Relaxed surfaces of AlCuF6 (R-3)

Miller indices refer to the conventional cell with roughly a = 4.8 Å, c = 12.8 Å. A slab's termination, or an adsorbate's site, needn't be the most stable one. Unless it was free, the lattice is the bulk crystal's, which may come from another functional.

A (11-20) slab (5 Al, 5 Cu and 30 F atoms, net moment 6 μB), relaxed in r2SCAN+rVV10:
40
Lattice="5.0624 0 0 0.631 6.9038 0 0 0 25.4065" pbc="T T F"
F 2.52 3.877 6.445
F 4.409 6.326 7.053
F 2.612 1.612 7.366
Al 2.859 3.35 7.97
Cu 3.072 6.809 7.99
F 2.872 5.111 8.597
F 4.434 3.058 8.669
F 0.919 0.4 8.825
F 1.846 2.989 9.351
F 3.589 0.551 9.622
F 5.488 5.225 9.725
Cu 5.365 3.459 10.323
Al 5.044 0.018 10.369
F 0.251 1.71 10.982
F 3.768 3.879 11.202
F 2.168 6.443 11.163
F 1.311 3.906 11.848
F 4.78 6.428 11.869
F 2.72 1.771 12.099
Cu 2.531 0 12.703
Al 2.847 3.452 12.703
F 2.973 5.132 13.308
F 0.913 0.476 13.537
F 4.383 2.998 13.559
F 3.526 0.461 14.244
F 1.926 3.025 14.205
F 5.443 5.193 14.425
Al 0.649 6.886 15.038
Cu 0.328 3.444 15.083
F 0.205 1.679 15.682
F 2.104 6.353 15.784
F 3.847 3.915 16.056
F 4.775 6.503 16.581
F 1.259 3.846 16.738
F 2.822 1.793 16.809
Cu 2.621 0.095 17.416
Al 2.835 3.554 17.437
F 3.081 5.292 18.04
F 1.284 0.578 18.353
F 3.173 3.027 18.961

A (01-12) slab (3 Al, 3 Cu and 18 F atoms, net moment 6 μB), relaxed in r2SCAN+rVV10:
24
Lattice="4.7364 0 0 0 5.0624 0 0 0 24.4142" pbc="T T F"
F 4.152 0.553 7.07
F 0.935 2.129 8.223
F 1.479 4.693 8.267
Al 4.724 0.624 8.673
Cu 2.341 3.166 8.845
F 3.291 1.614 9.217
F 3.899 4.144 9.173
F 0.614 0.785 10.409
F 1.661 3.329 10.565
F 3.826 2.528 11.733
F 3.214 5.001 11.735
Cu 0 0.946 12.207
Al 2.368 3.478 12.207
F 1.523 1.955 12.679
F 0.911 4.427 12.681
F 3.075 3.627 13.85
F 4.122 1.108 14.005
F 1.446 0.279 15.197
F 0.838 2.811 15.242
Cu 2.396 3.789 15.569
Al 0.012 1.269 15.741
F 3.258 2.263 16.147
F 3.802 4.826 16.191
F 0.585 1.34 17.344

A (01-15) slab (10 Al, 10 Cu and 60 F atoms, net moment 12 μB), relaxed in r2SCAN+rVV10:
80
Lattice="8.3961 0 0 -2.6719 9.0882 0 0 0 24.987" pbc="T T F"
F 1.72 3.007 6.43
F -0.454 6.022 7.36
F -0.741 8.535 7.413
F 4.533 1.866 7.665
F 3.205 6.664 7.708
F 0.366 1.59 7.939
Cu 0.472 7.287 8.008
Cu 1.354 3.113 8.075
F 2.691 4.261 8.294
F 1.54 8.615 8.528
F 6.738 3.743 8.646
Al 1.142 0.218 8.833
F 5.378 8.354 8.772
F 2.505 1.323 9.125
F 1.228 6.116 9.115
Al 4.405 1.257 9.219
Al 3.07 5.85 9.179
F 4.779 5.415 9.374
F 6.151 0.866 9.473
F 0.836 3.359 9.789
F -0.774 8.036 9.885
F 4.573 2.842 10.05
Cu 5.939 4.17 10.199
F 3.215 7.376 10.201
F 0.268 0.939 10.437
Cu 4.479 8.69 10.407
F -1.204 5.593 10.537
F 2.665 5.057 10.802
F 4.05 0.486 10.857
F 7.087 2.902 11.091
F 5.619 7.486 11.295
Al 0.409 2.623 11.382
Al -1.015 7.087 11.499
F 2.139 2.211 11.612
F 0.768 6.775 11.66
F 5.164 4.64 11.932
F 6.466 0.143 12.075
F 0.594 4.192 12.196
F -0.757 8.725 12.26
Cu 3.243 0.953 12.493
Cu 1.907 5.497 12.493
F 4.57 2.269 12.727
F 3.219 6.803 12.791
F 0.019 1.764 12.912
F -1.351 6.354 13.055
F 3.045 4.22 13.327
F 1.674 8.784 13.375
Al 4.828 3.908 13.488
Al 3.404 8.372 13.605
F 6.59 3.509 13.692
F 5.122 8.092 13.896
F 2.435 1.421 14.13
F 1.149 5.938 14.185
F 5.018 5.402 14.45
F 6.218 0.967 14.55
Cu -0.666 2.305 14.58
F 0.598 3.619 14.786
Cu 6.271 6.825 14.788
F -0.76 8.153 14.937
F 4.588 2.959 15.102
F 2.977 7.636 15.198
F 0.335 1.041 15.514
F -0.966 5.579 15.613
Al 2.08 0.65 15.768
Al 0.743 5.145 15.808
F 3.981 0.583 15.862
F 2.585 4.879 15.872
Al 5.343 1.688 16.154
F 6.831 2.641 16.215
F 5.471 7.252 16.341
F 2.273 2.379 16.459
F 1.122 6.734 16.693
Cu 2.46 7.881 16.912
F 6.119 0.317 17.048
Cu 3.341 3.708 16.979
F 1.952 0.04 17.322
F 0.608 4.33 17.279
F 4.554 2.46 17.574
F 4.267 4.973 17.627
F 2.093 7.988 18.557

A (10-14) slab (5 Al, 5 Cu and 30 F atoms, net moment 6 μB), relaxed in r2SCAN+rVV10:
40
Lattice="4.7364 0 0 0 6.9326 0 0 0 26.1333" pbc="T T F"
F 3.825 1.206 6.673
F 1.224 4.802 6.957
F 0.582 2.657 8.021
Cu 4.691 4.371 8.009
F 4.119 6.089 7.959
Al 4.672 0.928 8.067
F 1.468 0.441 8.805
F 3.233 3.874 8.957
F 3.836 1.255 9.562
F 0.972 4.776 9.769
Cu 2.338 0.697 10.542
F 1.746 2.482 10.534
Al 2.376 4.202 10.576
F 3.055 5.894 10.569
F 3.861 3.633 11.423
F 0.823 0.151 11.485
F 3.249 1.007 12.168
F 1.572 4.473 12.185
Al 0 0.461 13.067
F 0.616 2.146 13.058
Cu 0 3.927 13.067
F 4.12 5.709 13.075
F 3.165 3.382 13.948
F 1.488 6.847 13.965
F 3.913 0.77 14.649
F 0.875 4.221 14.711
Cu 2.398 0.224 15.592
F 1.681 1.96 15.564
Al 2.361 3.652 15.558
F 2.99 5.372 15.6
F 3.764 3.078 16.364
F 0.9 6.599 16.571
F 1.503 3.98 17.176
F 3.269 0.481 17.328
Cu 0.046 3.483 18.124
F 4.154 5.198 18.113
Al 0.064 6.927 18.066
F 0.617 1.765 18.175
F 3.513 3.052 19.176
F 0.911 6.649 19.461

A (01-12) slab (5 Al, 5 Cu and 30 F atoms, net moment 10 μB), relaxed in r2SCAN+rVV10 with the first 14 atoms held:
40
Lattice="4.7364 0 0 0 5.0624 0 0 0 31.3181" pbc="T T F"
F 1.527 1.948 12.667
F 0.897 4.418 12.666
F 2.998 3.631 13.892
F 4.107 1.109 13.974
F 1.471 0.321 15.2
F 0.842 2.792 15.2
Al 0 1.262 15.659
Cu 2.368 3.793 15.659
F 3.265 2.203 16.118
F 3.895 4.794 16.118
F 0.63 1.415 17.344
F 1.738 3.955 17.426
F 3.21 0.576 18.652
F 3.84 3.168 18.652
F 4.152 0.556 7.06
F 0.94 2.13 8.22
F 1.482 4.691 8.263
Al 4.726 0.624 8.66
Cu 2.344 3.166 8.848
F 3.296 1.614 9.216
F 3.903 4.145 9.168
F 0.621 0.784 10.397
F 1.672 3.329 10.569
F 3.831 2.536 11.741
F 3.211 4.999 11.737
Cu 0.002 0.945 12.181
Al 2.372 3.478 12.227
Cu 4.734 1.579 19.137
Al 2.365 4.108 19.092
F 1.526 2.587 19.581
F 0.906 5.05 19.577
F 3.064 4.258 20.749
F 4.115 1.74 20.921
F 1.44 0.91 22.103
F 0.834 3.441 22.15
Cu 2.393 4.42 22.47
Al 0.01 1.9 22.658
F 3.796 0.394 23.098
F 3.254 2.895 23.055
F 0.585 1.968 24.258
